Relaxed structures from a DFT study of an O vacancy near the interface of amorphous La2O3 on amorphous SiO2

They can include metastable forms and reference structures, such as a clean host or a free molecule. Learned potentials proposed many of the starting structures, and made any amorphous part.

A reaction's end (HLa36O123Si35, charge +1), relaxed in r2SCAN:
195
Lattice="11 0 0 0 11 0 0 0 26.0342" pbc="T T T"
O 4.503 5.829 0.006
Si 1.399 3.868 0.083
O 5.658 8.15 0.236
O 0.936 8.228 0.26
La 1.311 0.806 0.477
O 7.404 10.83 0.482
O 9.94 0.448 0.85
La 10.399 6.455 0.847
La 8.761 2.995 0.85
O 2.772 3.344 0.858
O 0.166 3.261 0.951
O 3.017 10.377 1.036
La 2.882 7.314 1.361
O 6.155 3.364 1.543
O 8.893 4.948 2.334
O 5.389 10.775 2.268
La 7.159 9.056 2.357
O 1.057 6.272 2.541
O 9.394 8.261 2.472
La 6.495 5.414 2.777
O 4.141 5.861 2.92
O 1.214 0.63 2.96
O 8.578 2.029 2.982
La 2.592 4.207 3.251
La 10.006 10.941 3.312
La 6.342 1.628 3.398
O 3.021 8.491 3.356
La 3.285 10.723 3.392
O 6.398 7.534 3.994
O 3.621 2.325 4.239
O 7.758 10.364 4.202
La 10.807 7.309 4.252
La 9.425 3.868 4.41
O 6.796 3.993 4.49
O 0.816 4.07 4.85
O 10.331 1.606 5.029
La 4.035 7.267 4.975
O 10.406 9.4 5.217
La 1.55 1.783 5.505
O 3.58 5.047 5.64
O 9.29 6.054 5.612
O 6.202 1.391 5.717
O 1.591 7.407 5.92
La 7.628 8.399 5.922
O 2.833 10.702 6.011
La 5.262 3.498 6.198
La 8.483 0.935 6.277
O 5.384 8.22 6.792
La 1.533 5.24 6.864
La 1.058 9.507 6.882
O 8.714 3.022 7.459
O 7.371 10.346 7.506
O 1.662 2.787 7.602
La 5.021 10.503 7.557
O 10.455 0.226 7.832
La 8.709 5.609 7.966
O 8.503 7.869 8.05
O 6.184 4.837 8.101
O 5.028 1.864 8.285
O 10.918 5.081 8.591
O 2.806 8.844 8.595
La 10.613 2.576 8.94
O 2.935 5.36 8.891
La 4.815 6.883 9.029
H 1.997 8.41 8.979
La 7.027 2.837 9.236
La 9.075 9.87 9.15
La 3.249 2.893 9.335
O 5.23 9.279 9.8
O 8.844 1.317 10.038
O 8.493 4.452 10.17
La 1.224 5.806 10.498
O 1.16 3.45 10.648
O 2.713 1.068 10.792
La 2.99 9.761 10.928
O 6.136 6.624 11.116
O 3.22 7.241 11.168
O 4.166 3.747 11.511
O 8.609 9.792 11.513
O 6.529 2.326 11.571
La 6.439 8.841 11.725
La 8.056 5.332 12.13
La 8.59 1.175 12.25
Si 5.398 3.127 12.393
La 2.032 2.46 12.508
O 4.851 10.469 12.492
O 10.64 6.247 12.656
La 4.279 6.065 12.79
La 10.244 8.751 12.886
O 0.052 1.411 13.077
O 1.902 4.977 13.1
O 1.6 9.687 13.063
O 6.024 4.403 13.157
O 8.886 3.36 13.284
O 4.613 2.049 13.378
O 8.202 7.614 13.429
Si 4.766 0.455 13.745
Si 0.579 5.589 13.811
O 5.694 7.691 13.902
O 9.512 10.681 14.112
O 3.352 0.207 14.511
Si 10.634 0.766 14.519
Si 2.096 10.167 14.518
O 6.139 0.333 14.63
O 10.784 4.496 14.719
Si 7.121 7.734 14.651
Si 9.496 3.486 14.766
O 1.011 6.824 14.843
O 0.898 0.02 15.252
O 10.001 2.042 15.349
O 2.591 8.852 15.344
O 3.554 6.284 15.393
O 7.344 9.13 15.457
O 8.32 4.084 15.728
O 7.418 6.562 15.73
Si 2.28 7.32 15.718
Si 6.723 10.533 15.93
O 5.68 4.702 16.189
Si 7.266 5.11 16.401
Si 4.267 5.361 16.593
O 7.837 0.414 16.704
O 5.461 10.292 16.912
O 3.143 4.254 16.958
O 2.116 7.282 17.329
O 0.992 2.856 17.749
O 4.513 6.381 17.826
O 7.621 5.165 17.992
Si 8.297 1.159 18.06
O 9.906 1.327 18.157
O 7.585 2.604 18.214
Si 2.406 3.498 18.188
Si 3.364 7.398 18.381
Si 5.197 9.872 18.445
O 3.933 8.885 18.485
O 3.432 2.346 18.657
Si 10.776 2.544 18.783
O 9.789 3.83 18.934
Si 8.167 3.951 18.917
O 6.543 9.146 19.034
O 4.841 0.191 19.311
O 7.844 0.353 19.372
O 1.992 4.518 19.386
Si 3.776 1.28 19.821
O 2.906 6.914 19.824
Si 7.622 9.898 19.992
O 0.393 2.175 20.244
O 9.078 9.207 20.19
O 2.434 0.511 20.293
O 7.647 4.094 20.441
Si 2.542 5.514 20.53
O 4.412 2.141 21.046
Si 1.112 0.998 21.107
O 3.872 4.801 21.099
O 0.371 8.213 21.137
O 0.039 10.805 21.203
Si 10.275 9.392 21.29
O 6.867 10.078 21.401
O 1.519 5.935 21.723
Si 4.412 3.516 21.894
Si 7.468 3.838 22.018
Si 1.369 7.497 22.197
O 2.893 8.114 22.196
O 5.892 3.852 22.411
O 1.658 1.534 22.536
O 8.051 2.394 22.497
O 9.553 9.315 22.723
O 8.145 5.028 22.864
Si 6.354 10.076 22.893
O 4.791 9.701 23.097
O 3.511 3.327 23.232
Si 3.89 8.38 23.419
O 6.445 0.544 23.569
O 0.833 7.797 23.692
Si 2.476 2.164 23.788
O 4.911 7.192 23.797
O 7.196 9.007 23.768
Si 7.608 1.664 23.887
Si 8.781 8.683 23.963
O 9.011 7.11 24.147
Si 8.292 5.661 24.341
O 8.876 0.879 24.543
O 1.376 2.926 24.723
O 0.962 10.379 24.694
O 3.402 1.295 24.792
O 3.038 8.7 24.775
Si 1.335 8.857 24.874
O 7.021 2.69 24.958
O 6.837 5.946 25.047
Si 5.499 6.857 25.3
O 9.178 4.864 25.385
O 9.251 9.342 25.356
La 4.906 3.565 25.71
Si 8.863 10.854 25.847
O 1.378 5.44 25.913
La 4.89 10.545 25.959

A reaction's end (HLa36O123Si35, charge +1), relaxed in r2SCAN:
195
Lattice="11 0 0 0 11 0 0 0 26.0342" pbc="T T T"
La 4.884 10.516 0.071
O 4.676 5.844 0.247
O 0.898 8.236 0.349
O 5.798 8.19 0.276
La 1.324 0.939 0.367
O 7.402 10.933 0.593
O 2.716 3.444 0.704
O 9.959 0.537 0.793
La 8.694 3.074 0.781
O 0.121 3.408 0.891
La 10.253 6.515 0.894
O 2.956 10.498 1.051
La 2.742 7.079 1.38
O 5.951 3.26 1.514
O 8.649 5.046 2.184
La 7.302 9.063 2.425
O 5.316 10.661 2.418
O 9.542 8.316 2.528
O 0.83 6.124 2.567
La 6.214 5.381 2.715
O 1.331 1.208 2.827
O 8.527 2.129 2.872
La 2.305 3.939 3.113
O 3.884 5.687 3.149
La 10.115 0.254 3.244
O 2.556 8.361 3.284
La 6.352 1.597 3.356
La 3.007 10.627 3.422
O 6.32 7.553 3.884
La 0.229 7.714 4.188
La 9.371 4.192 4.317
O 8.043 10.357 4.266
O 6.803 4.018 4.445
O 3.472 2.573 4.608
O 0.555 10.092 4.811
O 10.191 1.913 4.935
O 0.872 4.12 4.976
La 4.022 7.486 5.031
La 1.342 1.856 5.616
O 9.343 6.298 5.552
O 6.18 1.364 5.662
O 3.444 10.075 5.742
La 7.635 8.33 5.945
O 1.688 7.527 6.109
La 5.228 3.558 6.156
La 8.476 1.063 6.261
O 3.995 5.591 6.439
O 5.519 8.184 6.766
La 1.711 5.305 6.99
La 1.458 9.725 7.016
O 7.518 10.363 7.442
La 5.071 10.651 7.357
O 8.787 3.091 7.497
O 10.566 0.308 7.645
O 1.68 2.854 7.64
La 8.87 5.649 7.942
O 6.474 4.912 8.023
O 8.459 7.871 8.112
O 5.138 2.115 8.197
O 2.956 10.914 8.512
O 0.024 5.064 8.615
La 5.004 6.611 8.647
La 10.624 2.606 8.982
La 9.165 9.9 9.064
La 7.087 2.93 9.234
O 2.969 5.48 9.161
La 3.187 2.456 9.401
O 4.998 8.956 9.708
O 8.86 1.281 9.988
O 8.622 4.485 10.192
La 1.193 5.688 10.559
La 3.017 9.886 10.643
O 1.161 3.33 10.711
O 6.019 6.423 11.137
O 2.798 1.061 11.19
O 8.555 9.721 11.387
O 6.531 2.313 11.527
La 6.374 8.678 11.548
O 4.139 3.666 11.559
O 2.842 7.467 11.68
La 8.527 1.067 12.195
La 8.05 5.248 12.163
H 2.317 7.963 12.341
O 4.999 10.438 12.333
Si 5.391 3.045 12.402
La 1.995 2.465 12.695
O 10.602 6.192 12.707
La 4.325 5.923 12.796
La 10.178 8.687 12.791
O 10.975 1.304 12.993
O 1.517 9.496 13.001
O 6.024 4.299 13.208
O 1.879 4.94 13.157
O 8.854 3.255 13.263
O 8.149 7.572 13.346
O 4.67 1.955 13.405
Si 4.797 0.339 13.636
Si 0.541 5.531 13.858
O 5.658 7.621 13.852
O 9.474 10.568 14.076
O 3.35 0.046 14.32
Si 10.598 0.664 14.444
Si 2.068 10.05 14.408
O 6.117 0.184 14.6
Si 7.09 7.665 14.588
Si 9.461 3.374 14.745
O 10.748 4.391 14.712
O 0.961 6.734 14.916
O 0.911 10.964 15.139
O 9.986 1.93 15.306
O 2.564 8.78 15.298
O 3.543 6.243 15.402
O 7.321 9.011 15.473
O 7.419 6.436 15.604
O 8.28 3.956 15.713
Si 2.257 7.265 15.722
Si 6.698 10.426 15.916
O 5.64 4.656 16.197
Si 7.242 5.025 16.349
Si 4.242 5.335 16.616
O 7.799 0.33 16.696
O 5.443 10.2 16.913
O 3.103 4.246 16.979
O 2.102 7.27 17.333
O 0.954 2.848 17.725
O 7.601 5.112 17.94
O 4.484 6.356 17.852
Si 8.267 1.098 18.037
O 9.876 1.289 18.107
O 7.544 2.541 18.201
Si 2.357 3.49 18.199
Si 3.334 7.383 18.396
O 3.906 8.866 18.527
Si 5.179 9.839 18.457
O 3.384 2.336 18.661
Si 10.736 2.505 18.745
O 9.745 3.782 18.917
Si 8.124 3.901 18.882
O 6.512 9.118 19.081
O 4.831 0.191 19.282
O 7.857 0.303 19.373
O 1.93 4.501 19.404
Si 3.764 1.268 19.809
O 2.83 6.917 19.833
Si 7.588 9.877 20.038
O 0.365 2.129 20.197
O 2.435 0.489 20.3
O 9.025 9.162 20.291
O 7.595 4.072 20.403
Si 2.497 5.508 20.533
O 4.408 2.142 21.024
O 3.871 4.814 21.03
Si 1.091 0.975 21.077
O 0.334 8.18 21.236
O 0.034 10.772 21.18
Si 10.253 9.378 21.352
O 6.798 10.114 21.424
Si 4.396 3.535 21.841
O 1.507 5.905 21.765
Si 7.439 3.845 21.986
Si 1.347 7.458 22.279
O 2.88 8.056 22.291
O 5.864 3.869 22.398
O 1.608 1.554 22.501
O 8.008 2.396 22.475
O 8.126 5.05 22.806
O 9.562 9.398 22.805
Si 6.293 10.092 22.922
O 3.459 3.386 23.16
O 4.751 9.665 23.168
Si 3.861 8.346 23.523
O 6.366 0.569 23.587
Si 2.419 2.237 23.723
O 0.821 7.761 23.777
O 7.169 9.04 23.779
Si 7.554 1.673 23.865
O 4.861 7.15 23.941
Si 8.749 8.73 23.999
O 8.986 7.153 24.115
Si 8.307 5.682 24.282
O 8.803 0.866 24.528
O 1.294 3.035 24.613
O 0.933 10.351 24.718
O 3.329 1.385 24.754
O 6.999 2.73 24.924
O 3.016 8.676 24.882
O 6.864 5.936 25.029
Si 1.309 8.84 24.955
O 9.228 4.883 25.289
Si 5.574 6.871 25.401
O 9.159 9.36 25.432
La 4.867 3.565 25.613
O 1.357 5.56 25.856
Si 8.827 10.907 25.876
Si 1.327 3.981 25.999

A reaction's end (HLa36O123Si35, charge +1), relaxed in r2SCAN:
195
Lattice="11 0 0 0 11 0 0 0 26.0342" pbc="T T T"
O 4.516 5.791 0.004
La 4.903 10.458 0.012
Si 1.351 3.885 0.069
O 5.712 8.102 0.267
O 0.908 8.2 0.311
La 1.331 0.839 0.448
O 7.402 10.835 0.554
O 9.957 0.45 0.806
La 8.715 2.976 0.78
O 2.731 3.346 0.815
O 0.113 3.29 0.932
La 10.32 6.441 0.883
O 3.016 10.389 1.055
La 2.793 7.097 1.354
O 6.035 3.307 1.545
O 8.783 4.983 2.183
O 5.381 10.608 2.41
La 7.248 9.031 2.451
O 0.901 6.123 2.575
O 9.524 8.349 2.6
La 6.454 5.373 2.75
O 1.274 0.854 2.898
O 8.55 2.034 2.884
O 4.107 5.812 2.916
La 10.052 0.027 3.269
La 2.734 3.932 3.257
La 6.279 1.618 3.389
O 2.655 8.31 3.397
La 3.164 10.594 3.426
O 6.388 7.53 4.013
O 3.883 2.199 4.151
La 9.651 3.942 4.194
La 0.21 7.593 4.224
O 7.912 10.266 4.385
O 6.88 4.069 4.511
O 1.017 3.747 4.803
O 10.202 1.691 5.008
La 4.004 7.203 4.965
O 0.276 9.858 4.977
La 1.386 1.564 5.583
O 3.595 4.989 5.599
O 9.978 5.808 5.642
O 6.265 1.446 5.723
O 3.054 10.614 5.935
La 7.439 8.477 6.034
La 5.318 3.526 6.198
O 1.798 7.391 6.157
La 8.439 1.008 6.31
La 1.471 5.114 6.761
O 5.29 8.161 6.855
La 1.31 9.507 7.078
O 1.571 2.701 7.624
O 8.739 3.048 7.562
O 7.375 10.33 7.566
La 4.876 10.57 7.593
O 10.515 0.212 7.841
La 8.842 5.585 7.816
O 8.821 7.915 7.862
O 6.298 4.954 8.044
O 5.053 1.99 8.286
O 10.962 5.128 8.612
O 2.821 10.127 8.69
O 2.959 5.253 8.856
La 10.591 2.599 9.032
La 4.881 6.738 9.023
La 9.108 9.905 9.101
La 7.034 2.938 9.264
La 3.177 2.786 9.373
O 5.234 9.103 9.802
O 8.81 1.312 10.068
O 8.552 4.537 10.136
H 0.24 8.558 10.412
La 1.274 5.806 10.455
O 1.151 3.481 10.694
La 3.036 9.81 10.878
O 2.74 1.152 11.034
O 6.157 6.548 11.111
O 3.21 7.221 11.062
O 4.152 3.796 11.523
O 8.64 9.743 11.474
O 6.546 2.445 11.586
La 6.453 8.798 11.679
La 8.049 5.306 12.133
La 8.51 1.135 12.271
Si 5.38 3.19 12.415
O 5.013 10.566 12.389
La 2.007 2.518 12.617
O 10.631 6.271 12.619
La 4.257 6.097 12.769
La 10.24 8.744 12.851
O 10.983 1.396 13.011
O 1.548 9.637 13.035
O 1.908 5.044 13.099
O 5.984 4.461 13.206
O 8.842 3.323 13.273
O 4.636 2.087 13.4
O 8.195 7.592 13.423
Si 4.812 0.48 13.682
Si 0.56 5.619 13.786
O 5.677 7.72 13.868
O 9.518 10.646 14.122
O 3.382 0.148 14.379
Si 10.625 0.765 14.474
Si 2.092 10.157 14.455
O 6.148 0.348 14.627
Si 7.101 7.734 14.63
Si 9.475 3.477 14.742
O 10.765 4.488 14.651
O 0.965 6.837 14.848
O 0.941 0.082 15.181
O 10 2.039 15.32
O 2.562 8.861 15.324
O 3.525 6.298 15.386
O 7.331 9.127 15.438
O 8.31 4.095 15.706
O 7.369 6.56 15.716
Si 2.248 7.332 15.71
Si 6.71 10.525 15.921
O 5.647 4.697 16.189
Si 7.236 5.105 16.382
Si 4.235 5.366 16.584
O 7.828 0.386 16.713
O 3.104 4.263 16.939
O 5.442 10.28 16.895
O 2.086 7.3 17.321
O 0.957 2.871 17.738
O 4.474 6.379 17.825
O 7.593 5.154 17.973
Si 8.28 1.145 18.062
O 9.889 1.322 18.151
O 7.561 2.589 18.189
Si 2.373 3.511 18.177
Si 3.332 7.406 18.377
Si 5.176 9.877 18.432
O 3.912 8.89 18.479
O 3.397 2.355 18.64
Si 10.748 2.546 18.777
O 9.754 3.825 18.932
Si 8.132 3.937 18.9
O 6.519 9.158 19.033
O 4.816 0.206 19.282
O 7.835 0.354 19.388
O 1.964 4.533 19.374
Si 3.749 1.289 19.802
O 2.865 6.932 19.821
Si 7.587 9.903 20.011
O 0.373 2.179 20.235
O 9.034 9.199 20.235
O 2.412 0.516 20.282
O 7.594 4.066 20.419
Si 2.511 5.526 20.524
O 4.385 2.153 21.023
Si 1.087 0.998 21.096
O 3.851 4.816 21.079
O 0.335 8.212 21.188
O 0.014 10.805 21.183
Si 10.245 9.399 21.32
O 6.802 10.087 21.405
O 1.487 5.928 21.723
Si 4.381 3.525 21.873
Si 7.434 3.819 22
Si 1.336 7.48 22.235
O 2.866 8.082 22.238
O 5.859 3.846 22.407
O 1.622 1.53 22.531
O 8.009 2.369 22.479
O 8.126 5.01 22.826
O 9.536 9.366 22.762
Si 6.298 10.076 22.903
O 4.743 9.686 23.131
O 3.467 3.34 23.202
Si 3.866 8.351 23.459
O 6.38 0.546 23.576
O 0.81 7.76 23.736
Si 2.439 2.179 23.773
O 4.914 7.181 23.822
O 7.162 9.024 23.773
Si 7.564 1.645 23.871
Si 8.744 8.689 23.967
O 8.973 7.112 24.085
Si 8.293 5.648 24.3
O 8.814 0.841 24.539
O 1.334 2.956 24.697
O 0.959 10.338 24.717
O 3.367 1.319 24.784
O 3.023 8.638 24.83
O 6.999 2.69 24.936
Si 1.318 8.818 24.923
O 6.846 5.909 25.034
O 9.21 4.855 25.317
Si 5.518 6.826 25.314
O 9.191 9.31 25.39
La 4.867 3.522 25.66
O 1.36 5.463 25.921
Si 8.84 10.84 25.862

A reaction's end (HLa36O123Si35, charge +1), relaxed in r2SCAN:
195
Lattice="11 0 0 0 11 0 0 0 26.0342" pbc="T T T"
O 4.489 5.797 0.002
La 4.837 10.464 -0.002
Si 1.315 3.892 0.064
O 5.699 8.105 0.254
O 0.88 8.203 0.318
La 1.281 0.849 0.444
O 7.356 10.857 0.533
O 9.912 0.459 0.797
La 8.671 2.98 0.767
O 2.7 3.364 0.804
O 0.08 3.293 0.928
La 10.277 6.451 0.873
O 2.959 10.403 1.048
La 2.749 7.062 1.361
O 6.022 3.302 1.53
O 8.736 5.012 2.158
La 7.197 9.026 2.378
O 5.33 10.586 2.377
O 0.826 6.112 2.58
O 9.48 8.384 2.618
La 6.422 5.353 2.759
O 1.224 0.874 2.882
O 8.524 2.056 2.86
O 4.065 5.783 2.912
La 9.998 0.03 3.256
La 2.716 3.869 3.255
La 6.245 1.578 3.364
O 2.611 8.297 3.387
La 3.107 10.612 3.415
O 3.895 2.132 4.023
O 6.339 7.533 3.959
La 9.671 3.967 4.144
La 0.184 7.613 4.222
O 7.823 10.342 4.303
O 6.903 4.071 4.535
O 1.012 3.699 4.813
La 3.97 7.194 4.942
O 10.13 1.713 4.987
O 0.27 9.884 4.963
La 1.279 1.516 5.631
O 3.596 4.963 5.599
O 6.153 1.443 5.718
O 10.018 5.766 5.654
La 7.372 8.539 5.941
O 3.014 10.642 5.937
O 1.787 7.383 6.132
La 5.347 3.574 6.221
La 8.348 1.11 6.265
La 1.456 5.103 6.742
O 5.245 8.192 6.827
La 1.301 9.473 7.084
O 7.322 10.384 7.493
La 4.841 10.626 7.539
O 1.558 2.705 7.638
O 8.676 3.084 7.579
O 8.836 7.992 7.647
O 10.493 0.275 7.742
La 8.861 5.658 7.823
O 6.298 5.01 8.075
O 5.065 2.035 8.297
O 10.957 5.105 8.6
O 2.837 10.06 8.678
O 2.943 5.281 8.864
La 9.073 9.97 8.944
La 10.577 2.645 9.021
La 4.862 6.78 9.021
La 7.026 2.988 9.309
La 3.178 2.832 9.366
O 5.272 9.106 9.838
O 8.838 1.308 10.067
O 8.591 4.526 10.164
La 1.246 5.82 10.466
O 1.156 3.489 10.716
La 3.054 9.818 10.883
O 2.776 1.155 11.007
O 6.169 6.582 11.133
O 3.201 7.212 11.086
H 9.559 9.002 11.074
O 8.799 9.68 11.449
O 4.247 3.778 11.506
O 6.63 2.404 11.643
La 6.476 8.797 11.692
La 8.134 5.346 12.145
La 8.648 1.192 12.273
Si 5.455 3.178 12.434
O 5.001 10.533 12.436
La 2.071 2.504 12.614
O 10.655 6.171 12.744
La 4.298 6.08 12.76
O 0.066 1.406 13.1
O 1.617 9.621 13.1
O 6.054 4.459 13.212
O 1.977 4.991 13.178
La 10.378 8.612 13.213
O 8.959 3.358 13.302
O 4.677 2.085 13.408
O 8.22 7.603 13.472
Si 4.839 0.48 13.709
Si 0.631 5.546 13.875
O 5.691 7.727 13.875
O 9.544 10.658 14.146
O 3.407 0.19 14.437
Si 10.662 0.756 14.539
Si 2.15 10.162 14.516
O 6.178 0.347 14.645
Si 7.1 7.733 14.657
Si 9.536 3.473 14.8
O 10.861 4.446 14.796
O 1.024 6.847 14.865
O 0.953 0.024 15.251
O 10.008 2.016 15.379
O 3.576 6.292 15.412
O 2.631 8.864 15.382
O 7.338 9.117 15.477
O 8.341 4.097 15.723
O 7.36 6.551 15.733
Si 2.312 7.331 15.741
Si 6.717 10.522 15.945
O 5.667 4.664 16.213
Si 7.252 5.093 16.396
Si 4.26 5.341 16.61
O 7.832 0.369 16.753
O 3.113 4.248 16.949
O 5.428 10.287 16.894
O 2.115 7.274 17.345
O 0.958 2.857 17.75
O 4.495 6.345 17.861
O 7.612 5.157 17.984
Si 8.281 1.142 18.094
O 9.889 1.31 18.184
O 7.569 2.592 18.196
Si 2.371 3.505 18.187
Si 3.358 7.382 18.405
Si 5.178 9.874 18.432
O 3.931 8.867 18.491
O 3.393 2.352 18.662
Si 10.753 2.538 18.796
Si 8.139 3.938 18.91
O 9.76 3.819 18.95
O 6.536 9.166 19.009
O 4.809 0.196 19.289
O 7.824 0.37 19.428
O 1.952 4.538 19.372
Si 3.743 1.276 19.816
O 2.876 6.923 19.848
Si 7.581 9.902 20.016
O 9.028 9.201 20.235
O 2.406 0.5 20.291
O 0.379 2.175 20.252
O 7.585 4.073 20.419
Si 2.499 5.516 20.535
O 4.379 2.131 21.042
Si 1.084 0.985 21.108
O 3.832 4.792 21.083
O 0.31 8.197 21.197
O 0.008 10.795 21.195
Si 10.231 9.393 21.329
O 6.77 10.045 21.398
O 1.473 5.919 21.732
Si 4.37 3.51 21.882
Si 7.421 3.825 21.998
Si 1.313 7.47 22.245
O 2.837 8.085 22.243
O 5.847 3.845 22.406
O 1.617 1.517 22.541
O 8.002 2.376 22.47
O 8.108 5.022 22.817
O 9.511 9.363 22.765
Si 6.269 10.072 22.897
O 4.714 9.688 23.134
O 3.457 3.334 23.213
O 6.356 0.552 23.54
Si 3.839 8.351 23.462
O 0.788 7.75 23.746
Si 2.42 2.179 23.782
O 4.887 7.181 23.817
O 7.134 9.028 23.776
Si 7.539 1.646 23.853
Si 8.714 8.692 23.972
O 8.945 7.117 24.097
Si 8.268 5.649 24.297
O 8.785 0.836 24.52
O 1.307 2.961 24.692
O 0.927 10.333 24.712
O 3.342 1.32 24.798
O 2.999 8.64 24.835
O 6.969 2.688 24.917
Si 1.292 8.817 24.93
O 6.816 5.902 25.025
O 9.188 4.853 25.306
Si 5.494 6.826 25.309
O 9.152 9.313 25.398
La 4.844 3.526 25.66
O 1.316 5.47 25.915
Si 8.798 10.85 25.851

A reaction's end (HLa36O123Si35, charge +1), relaxed in HSE06:
195
Lattice="11 0 0 0 11 0 0 0 26.0342" pbc="T T T"
La 4.926 10.464 0.029
Si 1.358 3.873 0.075
O 5.672 8.125 0.264
O 0.944 8.19 0.284
La 1.342 0.837 0.448
O 7.415 10.804 0.568
O 9.967 0.432 0.841
La 8.74 2.998 0.804
O 2.733 3.347 0.838
O 0.121 3.235 0.903
La 10.336 6.465 0.899
O 3.04 10.409 1.063
La 2.807 7.127 1.361
O 6.029 3.376 1.569
O 8.835 4.949 2.226
O 5.399 10.677 2.423
La 7.267 9.078 2.511
O 0.95 6.183 2.571
O 9.486 8.254 2.558
La 6.494 5.433 2.756
O 1.281 0.817 2.904
O 8.539 2.039 2.913
O 4.141 5.835 2.92
La 10.085 0.058 3.293
La 2.749 4.007 3.261
La 6.259 1.705 3.366
O 2.738 8.338 3.39
La 3.191 10.593 3.409
O 6.381 7.566 4.031
O 3.82 2.239 4.189
La 9.622 3.927 4.244
La 0.157 7.56 4.231
O 7.964 10.215 4.44
O 6.854 4.159 4.509
O 1.01 3.807 4.778
O 0.237 9.786 4.938
O 10.249 1.684 5.027
La 4.001 7.204 4.963
La 1.479 1.632 5.514
O 3.586 5.007 5.603
O 6.362 1.562 5.651
O 9.945 5.811 5.661
O 3.027 10.66 5.959
O 1.765 7.388 6.126
La 7.405 8.472 6.074
La 5.331 3.565 6.199
La 8.447 0.98 6.294
La 1.468 5.136 6.759
O 5.257 8.167 6.878
La 1.288 9.519 7.027
O 1.593 2.696 7.591
O 8.753 3.029 7.566
O 7.346 10.338 7.565
La 4.829 10.507 7.665
La 8.842 5.575 7.844
O 10.5 0.149 7.868
O 8.754 7.891 7.898
O 6.279 4.934 8.047
O 5.059 1.974 8.262
O 10.959 5.117 8.605
O 2.802 9.949 8.688
O 2.953 5.264 8.849
La 10.62 2.554 8.972
La 4.864 6.735 9.053
La 9.074 9.889 9.106
La 7.047 2.916 9.244
La 3.195 2.805 9.331
O 5.218 9.108 9.828
O 8.846 1.324 10.053
O 8.489 4.559 10.136
H 0.169 8.535 10.45
La 1.268 5.779 10.451
O 1.157 3.462 10.645
O 2.727 1.126 10.937
La 2.998 9.777 10.882
O 6.127 6.562 11.131
O 3.199 7.184 11.075
O 4.154 3.762 11.487
O 8.594 9.749 11.465
O 6.534 2.382 11.556
La 6.426 8.802 11.71
La 8.023 5.31 12.129
La 8.548 1.16 12.239
Si 5.376 3.144 12.377
O 4.935 10.501 12.433
La 2.017 2.491 12.542
O 10.635 6.276 12.611
La 4.26 6.063 12.763
La 10.207 8.742 12.831
O 0.011 1.419 13.023
O 1.505 9.646 13.028
O 1.891 5.012 13.076
O 5.98 4.417 13.158
O 8.831 3.335 13.263
O 4.612 2.055 13.361
O 8.187 7.59 13.424
Si 4.76 0.456 13.696
Si 0.557 5.608 13.772
O 5.681 7.672 13.877
O 9.505 10.674 14.063
O 3.314 0.173 14.383
Si 10.614 0.772 14.465
Si 2.048 10.151 14.453
O 10.748 4.495 14.642
Si 7.101 7.726 14.637
O 6.08 0.334 14.652
Si 9.465 3.483 14.731
O 0.976 6.813 14.84
O 0.888 0.043 15.196
O 9.982 2.042 15.304
O 2.551 8.848 15.292
O 3.524 6.287 15.382
O 7.313 9.135 15.42
O 8.306 4.101 15.7
O 7.396 6.572 15.735
Si 2.249 7.324 15.698
Si 6.692 10.526 15.928
O 5.66 4.721 16.191
Si 7.25 5.114 16.394
Si 4.242 5.374 16.587
O 7.816 0.409 16.685
O 5.462 10.261 16.936
O 3.126 4.263 16.957
O 2.093 7.314 17.307
O 0.975 2.865 17.742
O 4.477 6.398 17.814
Si 8.288 1.147 18.041
O 7.611 5.147 17.983
O 9.895 1.326 18.132
O 7.577 2.59 18.208
Si 2.392 3.497 18.181
Si 3.33 7.411 18.37
O 3.91 8.89 18.5
Si 5.183 9.863 18.469
O 3.41 2.33 18.622
Si 10.761 2.538 18.772
O 9.776 3.821 18.925
Si 8.157 3.936 18.911
O 6.513 9.135 19.084
O 4.824 0.195 19.311
O 7.846 0.327 19.343
O 1.991 4.501 19.393
Si 3.76 1.289 19.804
O 2.855 6.917 19.802
Si 7.609 9.899 20.012
O 0.372 2.164 20.23
O 9.057 9.202 20.223
O 2.424 0.527 20.293
O 7.648 4.069 20.438
Si 2.521 5.52 20.525
O 4.394 2.175 21.005
Si 1.099 1.002 21.104
O 3.862 4.832 21.096
O 0.354 8.215 21.17
O 0.036 10.803 21.195
Si 10.265 9.398 21.31
O 6.863 10.135 21.416
O 1.5 5.936 21.719
Si 4.4 3.535 21.869
Si 7.458 3.835 22.017
Si 1.361 7.492 22.215
O 2.887 8.096 22.211
O 5.879 3.857 22.386
O 1.638 1.541 22.534
O 8.024 2.395 22.528
O 9.55 9.355 22.746
O 8.129 5.029 22.854
Si 6.328 10.095 22.9
O 4.772 9.703 23.088
O 3.504 3.331 23.204
Si 3.885 8.38 23.429
O 6.406 0.55 23.6
O 0.84 7.784 23.713
Si 2.464 2.182 23.775
O 4.922 7.21 23.805
O 7.182 9.033 23.765
Si 7.566 1.666 23.912
Si 8.761 8.701 23.962
O 8.986 7.128 24.102
Si 8.287 5.677 24.324
O 8.82 0.885 24.594
O 1.368 2.968 24.694
O 0.971 10.349 24.733
O 3.38 1.328 24.796
O 3.044 8.682 24.793
Si 1.343 8.831 24.907
O 6.979 2.693 24.98
O 6.84 5.955 25.044
Si 5.501 6.856 25.304
O 9.179 4.888 25.362
O 9.217 9.337 25.369
La 4.857 3.551 25.691
Si 8.852 10.844 25.883
O 1.347 5.449 25.956
O 4.494 5.814 26.007
